Relaxed point defects in WO2Cl2 (Cc)

Each is one defect in a periodic cell, named by the atoms that it adds and removes. Nearby atoms may have rearranged, and its site needn't be the most stable one. Unless it was free, the lattice is the bulk crystal's, which may come from another functional.

One O vacancy (Cl24O23W12, charge +2), loosely relaxed in r2SCAN+rVV10:
59
Lattice="5.1937 -5.8012 7.3966 5.1937 5.8012 7.3966 -9.2982 -5.8012 7.2831" pbc="T T T"
O -0.752 -1.902 3.554
W -0.666 -0.166 3.779
Cl 1.359 -0.003 4.636
O -1.438 -3.879 5.395
Cl -4.129 -3.981 6.519
Cl 3.044 -1.932 6.61
Cl 3.023 1.803 6.618
O -2.015 -1.913 7.167
O 4.989 -3.889 7.263
O 4.981 3.947 7.264
W -2.034 -3.671 7.379
W 5.172 -1.683 7.406
W 5.128 2.175 7.412
Cl 0.12 -0.059 7.713
Cl 0.21 -3.915 7.777
Cl -8.162 -5.834 8.846
O -2.515 -3.805 9.072
O 4.731 -1.876 9.1
O -2.541 -0.005 9.08
O 4.705 1.967 9.104
Cl 3.155 -5.783 9.178
Cl -5.204 -7.713 10.14
Cl -5.178 -3.714 10.143
Cl 2.107 -2.036 10.246
Cl 2.107 2.158 10.291
O -3.107 -5.831 10.891
O 4.45 -3.94 10.894
O -2.98 -1.912 10.936
W -2.975 -0.175 10.942
W -3.105 -7.941 11.03
W -3.103 -4.088 11.039
O 4.164 -0.043 10.954
W 4.227 -2.171 11.082
W 4.192 1.708 11.102
Cl -0.874 -7.624 11.412
Cl -0.864 -3.855 11.438
Cl 6.456 -1.791 11.399
Cl 6.452 1.932 11.384
Cl -0.795 0.099 11.489
O -3.613 -7.8 12.714
O 3.598 -5.804 12.656
O -3.619 -3.849 12.714
O 3.748 -2.05 12.768
O -3.467 0.017 12.859
Cl 8.07 0.025 13.546
Cl 1.061 -1.972 13.858
Cl 0.953 -5.931 13.979
O -4.023 -5.742 14.547
W 10.067 0.184 14.487
O 3.115 -3.898 14.584
O 3.24 0.016 14.593
W 3.079 -5.638 14.716
W 3.148 -1.729 14.755
Cl -1.918 -7.962 15.01
Cl -1.913 -3.728 15.028
Cl 5.377 -2.096 15.13
O 2.658 -1.91 16.437
Cl 0.017 -5.755 17.794
O 2.181 -3.9 18.285

One O vacancy (Cl24O23W12), loosely relaxed in r2SCAN+rVV10:
59
Lattice="5.1937 -5.8012 7.3966 5.1937 5.8012 7.3966 -9.2982 -5.8012 7.2831" pbc="T T T"
Cl 1.111 -0.038 1.597
O -0.772 -1.882 3.597
W -0.654 -0.125 3.767
Cl 1.379 0.012 4.634
O -1.436 -3.865 5.378
Cl -4.149 -3.98 6.491
Cl 3.004 -1.985 6.618
Cl 3 1.807 6.64
O -2.035 -1.931 7.238
O 4.99 -3.929 7.257
W -2.027 -3.725 7.326
O 5.006 3.917 7.275
W 5.156 2.1 7.358
Cl 0.145 -0.072 7.72
Cl 0.22 -3.938 7.776
O -2.525 -3.861 9.055
O 4.719 -1.921 9.094
O 4.718 1.946 9.109
Cl 3.127 -5.755 9.225
Cl -5.224 -7.661 10.145
Cl -5.21 -3.718 10.167
Cl 2.088 -1.998 10.255
Cl 2.096 2.158 10.286
O -3.092 -5.789 10.935
O -3.007 -1.904 10.935
W -2.978 -0.114 10.885
W -3.088 -7.866 10.98
W -3.08 -4 10.99
O 4.427 -3.92 10.973
W 4.24 -2.11 11.036
O 4.187 -0.024 10.979
W 4.221 1.752 11.046
Cl -0.85 -7.611 11.42
Cl -0.837 -3.806 11.44
Cl 6.482 -1.793 11.387
Cl 6.477 1.965 11.408
Cl -0.792 0.12 11.478
O -3.614 -7.751 12.718
O 3.624 -5.794 12.675
O -3.604 -3.839 12.731
O 3.752 -1.989 12.76
O -3.475 -0.012 12.836
Cl 8.055 -0.039 13.566
Cl 1.037 -1.994 13.854
Cl 0.954 -5.924 13.953
W 10.077 0.112 14.46
W -4.131 -7.561 14.631
O -4.068 -5.782 14.576
O 3.123 -3.893 14.628
O 3.207 -0.008 14.638
W 3.101 -5.676 14.671
W 3.155 -1.789 14.712
Cl -1.914 -7.981 15.039
Cl -1.891 -3.806 15.073
Cl 5.395 -2.085 15.145
O 2.654 -1.924 16.438
O 2.655 -5.8 16.454
Cl -0.004 -5.718 17.759
O 2.162 -3.865 18.325

One O vacancy (Cl24O23W12, charge -2), loosely relaxed in r2SCAN+rVV10:
59
Lattice="5.1937 -5.8012 7.3966 5.1937 5.8012 7.3966 -9.2982 -5.8012 7.2831" pbc="T T T"
O -0.483 -0.039 1.74
W -1.011 -0.155 3.646
O -1.009 -1.942 3.676
Cl 1.237 0.068 4.095
O -1.498 -3.941 5.397
Cl -4.196 -4.049 6.495
Cl 3.066 1.833 6.546
Cl 3.042 -2.041 6.596
W -2.054 -3.726 7.3
O -2.06 -1.991 7.257
Cl -7.041 -5.91 7.679
Cl 0.179 0.466 7.74
Cl 0.195 -4.01 7.759
O -2.55 -3.929 9.042
O 4.716 -1.942 9.129
O 4.699 1.931 9.123
Cl -5.202 -7.669 10.173
Cl -5.231 -3.799 10.204
Cl 2.019 -1.864 10.243
Cl 2.022 -5.754 10.275
Cl 2.027 2.03 10.277
O -3.047 -1.931 10.841
O -3.049 -5.826 10.919
W -3.068 -7.904 10.999
W -3.071 -4.037 10.964
O 4.194 -3.897 10.956
W 4.17 -2.112 11.034
W -3.074 -0.15 10.974
O 4.183 -0.032 10.998
W 4.182 1.756 11.04
Cl -0.821 -7.656 11.435
Cl -0.825 -3.768 11.384
Cl -0.819 0.061 11.367
Cl 6.412 -1.872 11.5
Cl 6.43 1.995 11.471
O -3.568 -7.743 12.731
O -3.54 -3.875 12.715
O -3.557 -0.055 12.707
O 3.691 -5.711 12.827
O 3.67 -2.048 12.796
Cl 1.044 -5.334 13.881
Cl 1.004 -2.075 13.935
Cl 8.249 -0.113 13.972
O -4.088 -9.702 14.617
O -4.087 -5.824 14.616
W -4.096 -3.757 14.649
O -4.084 -1.957 14.613
W -4.099 -11.503 14.661
W -4.099 -7.623 14.659
W 3.162 -5.357 14.674
W 3.153 -1.856 14.711
O 3.164 -0.089 14.674
Cl -1.843 -7.84 15.08
Cl -1.854 -3.971 15.106
Cl 5.399 -2.073 15.125
O 2.673 -5.609 16.376
O 2.684 -2.08 16.441
Cl -0.014 -5.715 17.546
O 2.133 -3.889 18.376

One O vacancy (Cl24O23W12, charge +1, atomic moments summing to 0.9 μB), loosely relaxed in r2SCAN+rVV10:
59
Lattice="5.1937 -5.8012 7.3966 5.1937 5.8012 7.3966 -9.2982 -5.8012 7.2831" pbc="T T T"
O -1.091 -1.932 3.552
W -1.09 -0.189 3.677
Cl 1.13 0.007 4.179
O -1.521 -3.878 5.386
Cl -4.191 -3.855 6.48
Cl 3.071 -2.018 6.57
Cl 3.07 1.872 6.575
O -1.998 -1.854 7.243
W 5.214 -5.593 7.437
W -2.053 -3.864 7.357
W 5.166 -1.725 7.433
W 5.183 2.148 7.427
Cl -7.04 -5.875 7.696
Cl 0.229 -3.822 7.697
O -2.523 -3.859 9.041
O 4.715 -5.772 9.133
O 4.69 -1.899 9.13
O 4.708 1.98 9.122
Cl -5.051 -7.611 10.021
Cl 2.032 -5.592 10.182
Cl -5.187 -3.885 10.187
Cl 2.045 1.921 10.229
Cl 2.09 -1.853 10.441
O -3.105 -1.955 10.83
O -2.949 -5.827 10.867
W -3.04 -7.947 11.05
W -3.078 -4.078 11.048
O 4.262 -3.876 10.959
W -3.145 -0.204 11.018
O 4.266 -0.021 10.985
W 4.259 -2.136 11.116
W 4.163 1.726 11.087
Cl -0.875 0.053 11.17
Cl -0.843 -3.707 11.411
Cl 6.512 -1.867 11.371
Cl -0.8 -7.751 11.474
Cl 6.387 2.104 11.46
O -3.567 -7.763 12.717
O -3.558 -3.91 12.734
O -3.507 -0.037 12.731
O 3.485 -5.764 12.751
O 3.932 -1.987 12.882
Cl 0.711 -6.127 13.811
Cl 8.319 -0.031 13.928
Cl 1.754 -3.219 14.156
O -4.051 -9.647 14.563
W 2.778 -5.931 14.625
O -4.08 -5.78 14.56
O -4.066 -1.905 14.551
O 3.163 -0.047 14.64
W 3.53 -1.779 14.833
Cl 4.642 -4.506 14.992
Cl -1.892 -7.815 15.097
Cl -1.868 -3.931 15.079
Cl 5.717 -1.566 15.23
O 2.393 -5.756 16.331
O 2.949 -1.986 16.473
Cl -0.096 -5.688 17.684
O 2.135 -3.893 18.264

One O vacancy (Cl24O23W12, charge +2), loosely relaxed in HSE06:
59
Lattice="5.1937 -5.8012 7.3966 5.1937 5.8012 7.3966 -9.2982 -5.8012 7.2831" pbc="T T T"
O -0.758 -1.889 3.566
W -0.685 -0.165 3.79
Cl 1.355 0.012 4.603
O -1.438 -3.88 5.396
Cl -4.111 -4.006 6.516
Cl 3.065 -1.93 6.597
Cl 3.048 1.778 6.601
O -2.023 -1.922 7.176
O 4.985 -3.903 7.267
O 4.981 3.94 7.264
W -2.039 -3.667 7.39
W 5.169 -1.678 7.415
W 5.125 2.178 7.42
Cl 0.1 -0.082 7.691
Cl 0.188 -3.93 7.776
Cl -8.153 -5.85 8.812
O -2.52 -3.8 9.072
O 4.732 -1.873 9.1
O -2.548 -0.006 9.084
O 4.706 1.968 9.102
Cl 3.184 -5.778 9.192
Cl -5.177 -7.696 10.125
Cl -5.152 -3.698 10.129
Cl 2.128 -2.021 10.246
Cl 2.128 2.172 10.288
O -3.109 -5.826 10.898
O 4.442 -3.934 10.905
W -2.978 -0.175 10.945
W -3.108 -7.944 11.039
W -3.107 -4.094 11.046
O -2.985 -1.899 10.953
O 4.162 -0.036 10.966
W 4.227 -2.175 11.092
W 4.19 1.703 11.113
Cl -0.889 -7.604 11.39
Cl -0.878 -3.846 11.416
Cl 6.441 -1.771 11.387
Cl 6.436 1.94 11.377
Cl -0.814 0.117 11.49
O -3.613 -7.797 12.713
O 3.594 -5.8 12.659
O -3.617 -3.855 12.711
O 3.75 -2.052 12.768
O -3.468 0.021 12.858
Cl 8.078 0.003 13.58
Cl 1.08 -1.98 13.851
Cl 0.975 -5.945 13.959
W 10.09 0.183 14.491
O -4.019 -5.748 14.556
O 3.109 -3.91 14.6
O 3.236 0.01 14.606
W 3.071 -5.637 14.732
W 3.145 -1.724 14.764
Cl -1.934 -7.983 14.988
Cl -1.927 -3.734 15.006
Cl 5.358 -2.112 15.124
O 2.658 -1.91 16.436
Cl 0.031 -5.734 17.809
O 2.177 -3.892 18.294

One O vacancy (Cl24O23W12, charge +1, atomic moments summing to 0.9 μB), loosely relaxed in HSE06:
59
Lattice="5.1937 -5.8012 7.3966 5.1937 5.8012 7.3966 -9.2982 -5.8012 7.2831" pbc="T T T"
O -0.717 -1.906 3.553
W -0.62 -0.177 3.773
Cl 1.408 0.002 4.629
O -1.411 -3.878 5.403
Cl -4.097 -4.008 6.491
Cl 3.038 -1.909 6.612
Cl 3.038 1.792 6.632
W 4.794 -5.601 7.189
O -2.007 -1.928 7.186
O 4.959 -3.883 7.274
O 4.993 3.928 7.295
W -2.034 -3.67 7.391
W 5.158 -1.687 7.409
W 5.132 2.18 7.428
Cl 0.122 -0.09 7.689
Cl 0.194 -3.948 7.795
Cl -8.145 -5.845 8.886
O -2.532 -3.805 9.067
O 4.724 -1.87 9.099
O 4.725 1.946 9.114
Cl 3.175 -5.785 9.18
Cl -5.194 -7.669 10.115
Cl -5.182 -3.723 10.123
Cl 2.134 -2.026 10.266
Cl 2.146 2.175 10.305
O -3.112 -5.806 10.892
O 4.465 -3.935 10.899
W -3.124 -7.935 11.035
W -3.128 -4.07 11.048
O -3.041 -1.912 10.96
O 4.177 -0.038 10.978
W 4.249 -2.182 11.091
W -3.056 -0.181 11.087
W 4.216 1.704 11.117
Cl 6.464 -1.773 11.341
Cl -0.902 -7.6 11.398
Cl -0.894 -3.819 11.423
Cl -0.831 0.131 11.429
Cl 6.464 1.918 11.383
O 3.659 -5.806 12.634
O -3.636 -7.782 12.71
O -3.638 -3.865 12.719
O 3.786 -2.053 12.773
O -3.556 0.007 12.841
Cl 8.013 -0.117 13.546
Cl 1.094 -1.987 13.832
Cl 1.027 -5.948 13.892
O -4.029 -5.756 14.556
O 3.129 -3.895 14.609
O 3.241 -0.002 14.603
W 3.08 -5.631 14.794
W 3.153 -1.741 14.767
Cl -1.94 -7.972 14.983
Cl -1.912 -3.761 14.993
Cl 5.368 -2.102 15.158
O 2.648 -1.9 16.437
O 2.65 -5.791 16.484
Cl 0.038 -5.695 17.622
O 2.153 -3.873 18.292

One O vacancy (Cl24O23W12), loosely relaxed in HSE06:
59
Lattice="5.1937 -5.8012 7.3966 5.1937 5.8012 7.3966 -9.2982 -5.8012 7.2831" pbc="T T T"
O -0.77 -1.87 3.604
W -0.676 -0.128 3.779
Cl 1.375 0.036 4.6
O -1.438 -3.863 5.376
Cl -4.127 -4.005 6.479
Cl 3.028 -1.989 6.597
Cl 3.029 1.788 6.622
O 4.986 -3.942 7.258
W -2.036 -3.72 7.345
O -2.042 -1.942 7.25
O 5.014 3.91 7.279
W 5.162 -1.75 7.362
W 5.154 2.11 7.373
Cl 0.125 -0.095 7.695
Cl 0.197 -3.959 7.76
Cl -8.184 -5.852 8.858
O -2.528 -3.865 9.055
O 4.716 -1.924 9.094
O -2.543 -0.007 9.059
O 4.72 1.947 9.11
Cl 3.142 -5.754 9.251
Cl -5.191 -7.633 10.129
Cl -5.183 -3.704 10.154
Cl 2.107 -1.986 10.249
Cl 2.122 2.182 10.275
O -3.013 -1.895 10.947
W -2.979 -0.116 10.885
W -3.093 -7.869 10.999
O -3.092 -5.776 10.95
W -3.086 -4 11.01
O 4.415 -3.915 10.976
W 4.235 -2.122 11.049
O 4.181 -0.019 10.983
W 4.217 1.741 11.061
Cl -0.864 -7.589 11.395
Cl -0.849 -3.789 11.413
Cl 6.462 -1.775 11.367
Cl 6.46 1.97 11.398
Cl -0.816 0.145 11.488
O -3.614 -7.746 12.724
O 3.62 -5.787 12.676
O -3.601 -3.835 12.738
O 3.752 -1.988 12.755
O -3.472 -0.014 12.842
Cl 8.066 -0.069 13.6
Cl 1.06 -2.01 13.844
Cl 0.981 -5.942 13.925
W 10.104 0.113 14.46
O -4.068 -5.788 14.587
O 3.12 -3.902 14.641
O 3.201 -0.019 14.649
W 3.095 -5.673 14.689
W 3.149 -1.785 14.732
Cl -1.933 -8.001 15.021
Cl -1.904 -3.818 15.051
Cl 5.378 -2.102 15.126
O 2.656 -1.929 16.44
Cl 0.012 -5.696 17.773
O 2.156 -3.854 18.335
